Relaxed surfaces of SHf6O11 (P21/c)

Miller indices refer to the conventional cell with roughly a = 31.7 Å, b = 5.2 Å, c = 5.2 Å, beta = 97.6°. A slab's termination, or an adsorbate's site, needn't be the most stable one. Unless it was free, the lattice is the bulk crystal's, which may come from another functional.

A (11-1) slab (72 Hf, 132 O and 12 S atoms), relaxed in r2SCAN with the first 94 atoms held:
216
Lattice="7.3639 0 0 0.7523 31.6164 0 0 0 27.8188" pbc="T T F"
O 4.781 18.745 11.65
Hf 6.679 4.425 11.743
O 5.337 11.26 11.664
Hf 6.437 17.352 11.739
O 1.02 3.144 11.772
O 0.432 10.526 11.779
S 2.894 0.949 11.875
O 4.719 3.397 11.943
Hf 7.334 29.87 11.949
S 6.487 0.951 11.965
Hf 2.756 4.431 11.986
O 4.799 26.435 12.044
O 1.677 28.523 11.985
O 5.537 28.773 11.994
Hf 3.569 29.872 12.034
Hf 3.646 12.3 12.142
O 1.61 13.175 12.284
O 2.36 15.597 12.254
O 5.923 6.183 12.425
Hf 7.031 12.307 12.443
O 5.374 13.7 12.354
O 1.035 5.499 12.454
Hf 0.68 24.706 12.574
O 2.35 23.316 12.656
O 6.109 23.83 12.734
O 5.365 21.409 12.757
Hf 4.233 7.25 12.857
Hf 4.082 24.713 12.858
O 2.207 8.132 12.981
O 2.951 10.553 12.958
Hf 0.271 7.256 13.14
O 5.966 8.646 13.058
Hf 1.285 19.655 13.272
O 2.392 25.779 13.29
O 7.28 26.463 13.261
O 2.941 18.262 13.361
O 6.706 18.787 13.431
O 5.955 16.365 13.461
Hf 4.669 19.662 13.573
Hf 4.747 2.09 13.681
O 2.779 3.189 13.721
O 6.638 3.439 13.73
O 3.516 5.528 13.671
Hf 5.559 27.531 13.728
S 1.828 31.011 13.75
Hf 0.981 2.092 13.766
O 3.596 28.565 13.772
S 5.421 31.013 13.84
O 0.519 21.436 13.936
O 7.295 28.818 13.943
Hf 1.879 14.61 13.976
Hf 1.636 27.537 13.972
O 3.534 13.217 14.065
O 7.299 13.742 14.134
O 2.978 20.702 14.051
O 6.552 11.319 14.165
Hf 5.263 14.617 14.278
Hf 6.19 22.476 14.417
O 4.846 25.808 14.534
O 1.113 16.392 14.637
O 4.154 23.36 14.559
O 7.927 23.874 14.622
Hf 2.469 9.565 14.681
Hf 2.214 22.483 14.714
O 4.121 8.174 14.773
O 0.529 8.688 14.837
O 3.571 15.656 14.758
O 7.201 6.24 14.861
Hf 5.857 9.572 14.979
Hf 6.785 17.431 15.117
O 5.495 20.73 15.231
O 1.705 11.347 15.345
O 4.748 18.306 15.261
O 1.149 18.832 15.33
Hf 3.047 4.511 15.423
Hf 2.805 17.439 15.42
O 4.752 3.23 15.452
O 4.164 10.612 15.459
S 2.855 1.038 15.646
S 6.626 1.036 15.555
O 1.087 3.483 15.624
Hf 3.702 29.957 15.629
Hf 6.488 4.517 15.667
O 1.167 26.521 15.724
O 5.409 28.61 15.666
O 1.905 28.859 15.675
Hf 7.3 29.959 15.714
Hf 7.378 12.387 15.822
O 6.092 15.684 15.934
O 5.341 13.261 15.965
O 1.742 13.787 16.035
O 4.767 5.585 16.135
O 2.291 6.27 16.105
Hf 3.399 12.394 16.123
O 7.18 6.206 7.557
O 5.35 29.442 7.865
S 6.546 0.847 8.21
S 2.783 0.981 8.224
O 4.707 3.274 8.233
O 1.769 29.165 8.187
O 0.972 3.547 8.305
O 4.55 5.738 8.348
O 1.084 26.349 8.295
Hf 2.912 4.297 8.365
Hf 6.402 4.575 8.375
Hf 7.171 29.997 8.57
Hf 3.596 30.13 8.6
O 2.157 6.039 8.973
O 1.566 21.226 9.044
O 5.978 23.447 8.967
O 2.373 23.862 8.971
Hf 0.416 7.231 9.147
Hf 4.282 24.6 9.111
Hf 7.747 24.743 9.194
O 5.877 8.332 9.327
O 2.209 8.504 9.344
O 5.97 25.892 9.332
Hf 3.846 7.259 9.503
O 3.556 26.435 9.507
O 6.544 18.392 9.551
O 2.986 18.795 9.7
Hf 1.744 27.495 9.742
O 2.166 16.151 9.761
Hf 0.952 2.012 9.913
Hf 0.954 19.588 9.904
Hf 4.904 19.55 9.861
Hf 4.707 1.994 9.974
O 6.474 3.158 10.043
O 6.914 5.607 10.033
O 7.145 28.485 10.019
O 2.911 3.381 10.104
O 4.194 21.451 10.111
O 3.603 28.75 10.177
O 7.142 13.278 10.318
S 1.721 30.98 10.346
S 5.458 30.993 10.29
O 6.595 20.704 10.382
Hf 5.227 27.433 10.359
O 3.616 13.772 10.47
Hf 5.511 14.486 10.532
Hf 2.344 22.318 10.507
O 2.813 11.265 10.561
Hf 1.586 14.501 10.627
O 4.799 16.372 10.805
O 0.984 25.841 10.803
O 7.8 23.329 10.855
O 4.189 23.873 10.926
Hf 5.878 22.451 10.99
O 0.348 8.086 11.132
Hf 6.084 9.403 11.111
O 7.2 15.618 11.102
O 3.593 6.122 11.151
O 4.151 8.596 11.209
Hf 2.172 9.589 11.221
Hf 2.946 17.261 11.212
O 1.716 20.651 11.528
O 0.998 18.202 11.562
O 6.089 23.388 16.343
Hf 4.383 24.797 16.321
O 2.474 23.938 16.429
O 1.789 21.488 16.458
Hf 0.554 7.208 16.604
O 5.949 8.189 16.603
Hf 4.011 7.412 16.704
O 2.375 8.729 16.707
O 6.612 10.633 16.69
Hf 7.887 24.909 16.772
O 3.675 26.528 16.935
O 6.68 18.291 17.043
Hf 4.994 19.708 16.989
O 3.077 18.859 17.13
O 6.065 25.853 17.138
Hf 4.725 1.956 17.164
Hf 1.067 2.082 17.212
O 7.263 5.498 17.245
O 2.4 16.399 17.171
Hf 1.894 27.635 17.361
Hf 5.353 27.765 17.433
O 7.302 28.517 17.367
Hf 1.143 19.817 17.477
S 5.528 31.04 17.452
O 6.504 2.813 17.649
S 1.742 31.226 17.603
O 2.968 2.928 17.654
Hf 5.578 14.598 17.73
O 4.267 21.435 17.651
O 3.638 28.817 17.651
O 3.021 11.256 17.829
O 7.278 13.192 17.754
O 3.653 13.712 17.853
O 6.671 20.709 17.856
Hf 2.523 22.551 18.079
Hf 5.965 22.599 18.132
Hf 1.755 14.724 18.222
O 1.272 26.002 18.244
Hf 6.248 9.479 18.312
O 7.87 23.349 18.303
O 4.861 16.329 18.383
O 4.315 23.787 18.378
O 0.529 8.225 18.459
O 4.238 8.476 18.495
O 7.266 15.606 18.582
Hf 2.311 9.547 18.698
Hf 3.126 17.462 18.783
Hf 6.561 17.504 18.83
O 1.912 20.914 18.944
O 1.106 18.272 18.991
O 0.525 10.576 19.131
O 4.914 18.689 19.079
O 5.477 11.071 19.332
Hf 3.701 12.21 19.497
Hf 7.164 12.379 19.54
O 1.716 13.142 19.723
O 5.471 13.537 19.705
O 2.5 15.839 19.671
O 2.999 10.549 20.281

A (310) slab (72 Hf, 132 O and 12 S atoms), relaxed in r2SCAN with the first 80 atoms held:
216
Lattice="5.2422 0 0 1.0568 35.2103 0 0 0 28.7201" pbc="T T F"
O 2.238 9.596 11.724
Hf 1.495 34.637 11.794
O 4.998 33.391 11.935
O 3.225 14.206 12.143
Hf 1.456 13.01 12.244
O 4.892 2.842 12.327
O 3.207 20.544 12.344
Hf 5.002 24.418 12.251
Hf 3.122 1.646 12.429
Hf 3.24 18.517 12.523
O 4.859 9.185 12.562
Hf 4.911 7.142 12.716
S 2.366 25.405 12.732
O 2.377 33.022 12.687
O 1.842 16.804 12.853
O 4.463 16.766 12.931
O 3.736 22.87 12.913
Hf 2.407 30.998 12.858
O 3.508 5.432 13.034
O 0.887 5.395 13.109
O 1.115 22.802 13.05
O 2.791 11.547 13.248
O 5.412 11.584 13.173
O 0.999 29.387 13.232
O 1.836 0.213 13.35
O 4.457 0.175 13.429
Hf 4.949 21.191 13.424
O 3.62 29.32 13.369
S 4.99 26.784 13.55
Hf 1.388 9.837 13.566
O 4.979 19.167 13.594
O 1.44 7.794 13.72
Hf 4.116 33.673 13.758
Hf 3.177 15.333 13.852
O 4.148 31.646 13.937
Hf 4.843 3.969 14.038
O 1.407 14.137 13.955
Hf 2.354 27.772 14.03
O 3.074 2.773 14.139
O 2.358 18.798 14.347
Hf 0.619 17.553 14.487
O 4.061 7.383 14.557
Hf 2.29 6.19 14.656
Hf 2.381 23.226 14.68
O 1.527 31.26 14.724
O 4.028 13.728 14.789
Hf 4.077 11.685 14.945
Hf 5.028 30.01 14.872
O 0.453 2.364 14.972
Hf 0.501 0.322 15.126
O 0.978 21.456 15.227
O 3.599 21.49 15.159
S 4.987 24.21 15.167
O 5.295 9.937 15.339
O 2.674 9.974 15.263
O 4.581 16.121 15.408
O 1.96 16.091 15.47
O 2.775 33.79 15.516
O 5.396 33.82 15.455
O 1.004 4.763 15.586
O 3.625 4.726 15.661
O 1.135 28.454 15.697
Hf 0.556 14.378 15.798
S 2.369 25.701 15.757
O 3.757 28.421 15.765
Hf 2.222 3.016 15.979
O 0.604 12.336 15.952
O 2.271 0.973 16.135
Hf 2.328 19.901 16.053
O 0.586 18.651 16.2
Hf 4.975 26.685 16.245
Hf 4.009 8.511 16.268
O 2.238 7.318 16.367
Hf 1.495 32.358 16.437
O 4.998 31.113 16.578
O 3.225 11.927 16.785
Hf 1.456 10.732 16.886
Hf 5.002 22.139 16.894
O 4.892 0.563 16.969
O 3.207 18.265 16.987
O 2.977 16.528 7.439
O 4.173 22.339 7.447
O 4.738 5.062 7.609
O 5.271 11.247 7.567
O 2.834 35.073 7.721
Hf 1.565 15.228 7.907
S 2.382 27.595 7.983
Hf 3.264 3.841 8.08
Hf 3.072 20.904 8.222
Hf 5.004 26.594 8.228
Hf 5.08 9.402 8.289
O 3.666 7.836 8.409
O 1.778 19.254 8.427
O 4.3 19.277 8.351
O 1.005 24.926 8.396
O 3.751 25.019 8.397
O 0.973 7.709 8.522
O 2.635 13.728 8.532
O 5.337 13.917 8.537
Hf 2.601 33.239 8.466
O 1.245 31.612 8.582
O 4.335 2.339 8.715
O 1.797 2.524 8.727
O 3.712 31.567 8.747
Hf 1.2 12.157 8.965
Hf 4.959 23.369 8.971
S 5.012 29.031 8.969
Hf 2.911 0.775 9.14
Hf 3.069 17.717 9.096
Hf 4.872 6.297 9.234
O 1.552 10.114 9.171
O 1.429 21.738 9.188
O 1.242 16.488 9.299
Hf 2.429 30.07 9.437
O 4.287 33.929 9.391
O 2.97 5.104 9.47
Hf 5.671 19.832 9.848
O 4.123 9.76 9.944
O 3.979 21.376 9.904
Hf 2.356 25.438 9.938
Hf 2.383 8.397 9.962
O 3.892 16.017 10.105
Hf 5.145 32.172 10.14
O 1.587 33.588 10.087
Hf 4.02 13.995 10.22
O 0.384 4.635 10.29
Hf 0.473 2.612 10.406
O 5.268 12.222 10.644
O 2.649 12.285 10.617
O 3.624 23.823 10.555
S 5.005 26.494 10.644
O 1.006 23.799 10.689
O 1.719 0.84 10.812
O 4.34 0.906 10.805
O 1.858 18.382 10.848
O 4.493 18.368 10.756
O 1.041 7.025 10.953
O 3.664 6.968 10.987
S 2.383 27.951 11.134
O 1.191 30.736 11.082
O 3.802 30.693 11.138
Hf 5.725 16.668 11.209
O 0.57 14.623 11.279
Hf 2.182 5.304 11.375
Hf 2.357 22.144 11.353
O 2.243 3.242 11.468
O 0.721 20.874 11.587
Hf 4.981 28.949 11.617
Hf 3.974 10.802 11.665
Hf 4.214 34.569 17.033
Hf 3.264 16.221 17.147
O 4.89 6.916 17.23
Hf 4.953 4.857 17.32
S 2.377 23.144 17.405
Hf 2.456 28.717 17.428
O 2.406 30.748 17.366
O 1.787 14.577 17.537
O 3.71 20.615 17.544
O 4.414 14.497 17.554
O 1.095 20.567 17.645
O 0.849 3.134 17.738
O 3.468 3.193 17.707
O 2.799 9.249 17.893
O 5.419 9.316 17.877
O 1.015 27.15 17.876
S 4.996 24.522 17.981
O 3.655 27.079 17.982
O 2.915 33.149 18.046
Hf 4.906 18.93 18.086
O 5.536 33.084 18.07
Hf 1.425 7.55 18.292
O 4.984 16.903 18.282
O 1.512 5.524 18.403
Hf 3.072 13.146 18.549
Hf 4.168 31.389 18.486
O 1.323 11.787 18.58
O 4.272 29.381 18.609
Hf 4.749 1.766 18.732
Hf 2.393 25.555 18.687
O 3.011 0.4 18.753
O 2.423 16.507 19.014
O 4.169 5.053 19.227
Hf 2.384 21.012 19.231
O 3.899 11.433 19.343
Hf 0.582 15.27 19.314
O 1.694 28.914 19.388
O 0.339 0.052 19.519
Hf 2.263 3.866 19.463
Hf 4.243 9.388 19.559
Hf 5.051 27.691 19.611
O 0.975 19.185 19.717
Hf 1.739 33.219 19.729
O 3.468 19.297 19.781
S 5.033 21.964 19.828
O 5.35 7.634 19.974
O 2.813 7.821 19.98
O 4.472 13.843 20.001
O 1.784 13.711 20.109
O 0.917 2.456 20.173
Hf 5.605 12.154 20.237
O 1.069 26.051 20.194
O 3.795 26.077 20.241
O 2.845 31.468 20.154
O 5.55 31.655 20.166
O 3.467 2.326 20.286
Hf 2.051 0.762 20.406
Hf 2.12 17.806 20.381
Hf 5.031 24.454 20.388
Hf 3.879 6.318 20.616
S 2.41 23.447 20.597
Hf 1.381 30.146 20.786
O 0.723 16.512 20.923
O 5.41 10.306 20.957
O 2.401 5.101 21.087
O 2.91 34.13 21.13
O 5.199 28.854 21.277

A (301) slab (72 Hf, 132 O and 12 S atoms), relaxed in r2SCAN:
216
Lattice="5.1718 0 0 0 37.3567 0 0 0 28.0885" pbc="T T F"
O 3.529 15.439 7.262
O 4.197 21.605 7.468
O 3.501 27.734 7.712
Hf 4.781 16.863 7.884
S 5.129 9.832 7.988
O 3.796 12.442 8.041
O 3.766 18.652 7.978
O 4.251 33.846 7.951
Hf 2.558 10.833 8.107
O 1.325 12.525 8.078
Hf 2.905 22.989 8.099
O 3.563 2.62 8.197
O 3.922 24.783 8.186
O 1.09 18.45 8.275
Hf 4.807 29.106 8.337
O 3.805 30.904 8.43
Hf 2.586 14.168 8.477
O 1.418 24.559 8.504
O 0.965 15.537 8.571
Hf 5.132 20.21 8.564
Hf 2.956 35.222 8.585
O 1.138 30.668 8.746
O 3.975 37.017 8.672
Hf 4.86 3.991 8.847
O 1.57 21.591 8.756
Hf 2.562 26.323 8.791
O 3.913 5.83 8.973
S 2.518 8.438 9.034
O 0.958 27.697 8.993
Hf 0.01 32.436 9.035
O 1.472 36.799 8.99
O 1.622 33.817 9.236
Hf 2.622 1.205 9.277
O 1.166 5.569 9.334
O 1.025 2.599 9.492
Hf 0.078 7.352 9.598
Hf 5.152 12.195 9.634
O 3.998 16.721 9.675
Hf 2.591 18.364 9.718
O 3.597 22.922 9.92
Hf 5.083 24.484 9.942
O 3.955 13.925 10.05
O 3.804 20.138 10.114
O 4.126 29.042 10.163
Hf 2.646 30.596 10.186
O 1.414 13.83 10.325
O 3.892 26.26 10.339
O 3.643 35.152 10.406
Hf 5.135 36.714 10.427
S 2.642 11.219 10.497
O 1.172 19.807 10.536
O 4.141 3.888 10.646
O 3.849 32.366 10.584
Hf 2.715 5.509 10.728
Hf 0.174 15.477 10.683
O 3.949 1.129 10.824
O 1.535 16.967 10.814
O 1.363 25.908 10.771
Hf 2.291 21.565 10.855
O 0.929 23.026 11.013
O 1.202 32.025 11.011
Hf 0.249 27.672 11.093
O 3.948 7.195 11.202
S 0.055 9.837 11.196
O 1.417 0.789 11.253
O 1.62 29.129 11.25
Hf 2.334 33.783 11.333
O 1.337 7.057 11.44
O 0.981 35.249 11.495
Hf 0.302 2.554 11.584
Hf 2.528 8.854 11.741
O 1.625 4.06 11.768
O 3.495 18.289 11.784
Hf 2.639 13.53 12.014
Hf 4.891 19.701 12.085
O 4.278 24.471 12.052
O 3.826 15.311 12.246
Hf 2.818 25.817 12.322
O 3.44 30.587 12.301
O 3.791 21.529 12.372
S 5.12 12.604 12.53
O 1.22 15.199 12.523
O 4.335 36.696 12.537
O 3.917 27.648 12.604
Hf 4.915 31.926 12.561
Hf 2.871 0.683 12.804
O 3.567 5.395 12.794
Hf 2.402 16.931 12.811
O 1.267 21.21 12.771
O 3.836 33.764 12.844
O 0.906 18.346 13.042
Hf 0.167 23.036 13.022
O 1.254 27.314 13.015
O 3.971 2.506 13.088
Hf 5.002 6.837 13.058
O 1.659 24.413 13.263
Hf 2.374 29.141 13.26
O 1.324 33.421 13.255
O 3.811 8.566 13.393
S 2.537 11.199 13.399
O 1.312 2.186 13.496
O 0.889 30.517 13.504
Hf 0.222 35.254 13.502
O 1.265 8.459 13.643
Hf 2.438 4.022 13.746
O 1.711 36.634 13.747
Hf 0.061 10.242 13.899
O 1.031 5.48 14.015
O 4.141 19.668 14.073
Hf 5.111 14.905 14.19
Hf 2.734 21.126 14.343
O 3.46 25.871 14.342
O 3.906 16.689 14.446
O 3.86 22.962 14.592
Hf 4.95 27.25 14.586
O 4.282 31.987 14.584
S 2.635 13.949 14.69
O 1.36 16.582 14.696
O 3.513 0.734 14.826
O 3.847 29.083 14.833
Hf 2.797 33.363 14.829
O 4.265 6.801 15.046
Hf 0.169 18.311 15.03
O 1.201 22.642 15
Hf 5.004 2.112 15.066
O 3.918 35.191 15.073
O 1.336 28.74 15.244
O 3.905 3.938 15.317
Hf 2.77 8.216 15.277
O 1.605 19.752 15.294
Hf 2.3 24.465 15.284
Hf 0.256 30.578 15.528
O 1.255 34.856 15.485
O 3.952 9.949 15.566
S 0.052 12.544 15.559
O 0.836 25.808 15.551
O 1.381 3.618 15.717
O 1.346 9.837 15.842
O 1.731 31.917 15.788
Hf 2.354 36.688 15.767
O 0.894 0.676 16.037
Hf 0.28 5.447 16.003
Hf 2.533 11.618 16.075
O 1.676 6.858 16.304
Hf 2.644 16.294 16.348
O 3.547 21.088 16.321
Hf 4.87 22.593 16.504
O 3.835 18.09 16.648
O 4.191 27.255 16.593
O 3.755 24.358 16.835
Hf 2.837 28.721 16.756
O 3.551 33.375 16.838
S 5.116 15.31 16.892
O 1.223 17.952 16.886
Hf 4.923 34.833 16.996
O 4.242 2.121 17.076
O 3.969 30.48 17.078
Hf 2.881 3.582 17.233
O 3.636 8.18 17.275
O 1.222 24.019 17.264
O 3.808 36.597 17.317
Hf 4.998 9.67 17.405
Hf 2.457 19.639 17.361
O 1.031 21.259 17.443
O 1.322 30.139 17.505
O 4 5.34 17.552
S 2.53 13.929 17.592
Hf 0.037 25.79 17.662
O 1.528 27.352 17.683
O 1.28 36.244 17.749
O 3.758 11.317 17.764
Hf 2.526 31.908 17.902
O 1.046 33.462 17.925
O 1.368 5.009 17.974
O 1.217 11.223 18.039
Hf 0.089 0.663 18.147
O 1.574 2.225 18.169
Hf 2.581 6.783 18.371
O 1.173 8.427 18.413
Hf 0.019 12.953 18.454
Hf 5.094 17.795 18.491
O 4.147 22.548 18.597
O 4.005 19.578 18.754
Hf 2.55 23.942 18.811
O 3.55 28.688 18.853
S 2.654 16.71 19.054
O 1.259 19.318 19.116
O 3.7 25.705 19.098
Hf 5.162 30.068 19.053
O 4.214 34.807 19.095
Hf 0.312 21.157 19.241
O 3.602 3.557 19.332
O 4.034 31.836 19.342
Hf 2.609 36.181 19.298
O 1.197 25.487 19.417
Hf 0.039 4.937 19.524
O 4.207 9.611 19.517
Hf 2.216 27.282 19.504
O 3.753 0.588 19.585
Hf 2.585 10.979 19.612
O 1.367 31.6 19.659
O 4.082 6.698 19.814
Hf 0.365 33.399 19.751
O 1.249 0.365 19.903
O 1.609 22.528 19.891
Hf 2.267 2.158 19.99
O 3.847 12.623 20.01
O 1.375 12.705 20.047
Hf 2.614 14.314 19.982
O 1.406 6.495 20.11
S 0.043 15.316 20.1
O 0.92 28.658 20.138
Hf 0.39 8.285 20.204
O 1.671 34.77 20.376
O 0.975 3.542 20.62
O 1.643 9.709 20.827

A (101) slab (72 Hf, 132 O and 12 S atoms), relaxed in r2SCAN with the first 118 atoms held:
216
Lattice="5.1718 0 0 0 32.9837 0 0 0 31.7592" pbc="T T F"
S 2.649 3.387 11.882
O 1.331 32.145 11.859
O 1.327 10.877 11.96
O 1.757 23.963 11.954
Hf 0.212 17.646 12.079
Hf 2.798 20.581 12.145
S 0.064 1.857 12.342
O 4.343 14.265 12.27
O 3.913 27.351 12.264
O 3.917 6.083 12.365
O 1.249 26.893 12.523
Hf 2.526 0.8 12.642
O 1.369 5.884 12.567
O 1.759 18.874 12.6
Hf 0.209 12.56 12.728
Hf 2.797 15.494 12.792
O 3.441 30.254 12.832
O 4.298 9.136 12.894
O 3.92 22.266 12.913
O 1.758 13.788 13.249
O 1.251 21.798 13.175
Hf 2.387 28.577 13.298
Hf 0.171 7.459 13.364
Hf 2.785 10.4 13.438
Hf 5 31.518 13.372
O 3.414 25.189 13.486
O 3.921 17.179 13.561
O 1.251 16.711 13.822
O 0.874 29.841 13.841
O 1.731 8.723 13.904
Hf 2.374 23.483 13.944
Hf 4.963 26.417 14.008
Hf 2.645 5.193 14.094
O 3.412 20.103 14.135
O 3.802 0.11 14.168
O 3.923 12.084 14.212
S 5.108 4.136 14.394
O 1.255 32.894 14.371
O 1.259 11.626 14.471
O 0.829 24.712 14.466
Hf 2.374 18.396 14.591
Hf 4.96 21.331 14.656
O 3.415 15.014 14.782
O 3.845 28.1 14.776
S 2.522 2.606 14.854
O 3.841 6.832 14.877
O 1.337 27.642 15.035
O 1.217 6.633 15.079
O 0.826 19.623 15.112
Hf 0.06 1.549 15.153
Hf 2.377 13.309 15.24
Hf 4.96 16.243 15.304
O 4.317 31.003 15.343
O 3.46 9.885 15.406
O 3.837 23.016 15.425
O 1.335 22.547 15.687
O 0.828 14.537 15.761
Hf 0.199 29.326 15.81
Hf 2.415 8.208 15.875
Hf 4.973 11.149 15.95
Hf 2.757 32.268 15.884
O 4.344 25.938 15.998
O 3.837 17.928 16.073
O 1.335 17.46 16.334
O 0.855 9.472 16.416
O 1.712 30.59 16.353
Hf 0.212 24.232 16.455
Hf 2.795 27.166 16.519
Hf 5.112 5.942 16.606
O 4.345 20.852 16.647
O 3.955 0.859 16.68
O 3.835 12.833 16.724
O 1.331 0.659 16.882
S 2.649 4.886 16.905
O 1.327 12.376 16.983
O 1.757 25.461 16.978
Hf 0.212 19.145 17.103
Hf 2.798 22.08 17.168
O 4.343 15.763 17.293
O 3.913 28.849 17.288
S 0.064 3.355 17.366
O 3.917 7.582 17.389
O 1.249 28.392 17.547
O 1.369 7.382 17.591
O 1.759 20.372 17.624
Hf 2.526 2.298 17.665
Hf 0.209 14.058 17.752
Hf 2.797 16.993 17.816
O 4.298 10.635 17.918
O 3.92 23.765 17.937
O 3.441 31.752 17.855
O 1.251 23.296 18.198
O 1.758 15.287 18.273
Hf 2.387 30.075 18.321
Hf 5 0.033 18.396
Hf 0.171 8.957 18.387
Hf 2.785 11.899 18.461
O 3.414 26.687 18.51
O 3.921 18.678 18.584
O 1.251 18.209 18.846
O 1.731 10.221 18.928
O 0.874 31.339 18.865
Hf 2.374 24.981 18.967
Hf 4.963 27.916 19.031
Hf 2.645 6.691 19.118
O 3.802 1.608 19.192
O 3.923 13.582 19.236
O 3.412 21.601 19.159
O 1.255 1.408 19.394
S 5.108 5.635 19.417
O 1.259 13.125 19.495
O 0.829 26.21 19.489
Hf 2.374 19.894 19.614
Hf 4.96 22.829 19.68
O 3.415 16.513 19.805
O 3.845 29.598 19.8
S 2.522 4.104 19.877
O 3.841 8.331 19.9
O 0.956 25.81 7.545
O 3.36 28.66 7.587
O 1.021 20.709 8.196
O 3.521 23.541 8.21
Hf 2.187 27.146 8.33
Hf 4.612 29.895 8.539
Hf 4.909 24.816 8.85
O 1.045 15.628 8.852
O 3.543 18.495 8.887
Hf 2.29 22.04 8.946
O 0.838 28.467 8.877
O 3.745 31.606 9.15
S 5.127 2.732 9.193
Hf 2.574 3.681 9.525
O 1.104 10.545 9.454
Hf 4.963 19.75 9.516
O 0.96 23.352 9.484
O 3.773 26.477 9.544
O 1.004 31.26 9.467
O 3.567 13.426 9.559
Hf 2.314 16.966 9.599
S 2.499 1.112 9.852
O 3.828 5.248 9.966
O 1.345 5.302 10.008
O 0.97 18.261 10.138
O 1.298 26.217 10.089
Hf 5.171 32.943 10.149
O 3.615 8.361 10.22
Hf 2.346 11.877 10.246
Hf 4.998 14.672 10.182
O 3.862 21.46 10.22
O 3.973 29.286 10.271
O 1.365 21.129 10.719
Hf 5.11 9.572 10.824
O 0.986 13.163 10.798
Hf 0.189 27.806 10.829
Hf 2.598 30.854 10.795
Hf 2.623 6.758 10.881
O 3.875 16.374 10.873
O 4.296 24.393 10.907
Hf 0.003 4.548 11.425
O 1.005 7.994 11.364
O 1.373 16.045 11.365
Hf 0.215 22.732 11.426
O 1.545 29.153 11.388
O 3.87 11.293 11.539
Hf 2.787 25.643 11.462
O 4.313 19.33 11.568
O 3.93 32.32 11.668
O 1.242 8.156 20.091
O 0.859 21.145 20.191
O 1.302 29.182 20.22
Hf 5.169 2.944 20.334
Hf 2.385 14.833 20.297
Hf 4.956 17.744 20.333
O 3.627 11.322 20.371
O 3.799 24.43 20.394
O 4.167 32.482 20.395
Hf 2.549 0.734 20.879
Hf 4.983 12.669 20.93
O 0.876 16.083 20.852
O 1.297 24.101 20.886
Hf 0.062 30.904 20.936
Hf 2.574 9.621 20.965
O 3.807 19.347 21.04
O 4.186 27.312 20.961
O 1.199 11.189 21.488
O 1.309 19.016 21.539
Hf 2.826 28.598 21.514
O 1.557 32.114 21.539
Hf 0.001 7.532 21.61
O 4.201 22.214 21.621
Hf 0.174 25.803 21.577
O 3.874 14.258 21.671
O 1.344 2.243 21.793
O 3.827 2.189 21.751
S 2.672 6.38 21.908
Hf 2.598 3.811 22.234
O 1.399 13.998 22.215
Hf 0.208 20.725 22.244
Hf 2.858 23.509 22.161
O 1.604 27.05 22.2
O 4.168 9.215 22.292
O 4.212 17.123 22.275
O 4.067 29.93 22.306
S 0.045 4.759 22.566
O 1.427 8.869 22.609
Hf 2.881 18.435 22.813
O 4.333 12.008 22.882
Hf 0.263 15.659 22.91
O 1.629 21.98 22.872
O 4.127 24.847 22.908
Hf 0.56 10.58 23.22
Hf 2.985 13.329 23.429
O 1.651 16.934 23.549
O 4.151 19.766 23.563
O 1.812 11.815 24.172
O 4.216 14.666 24.214
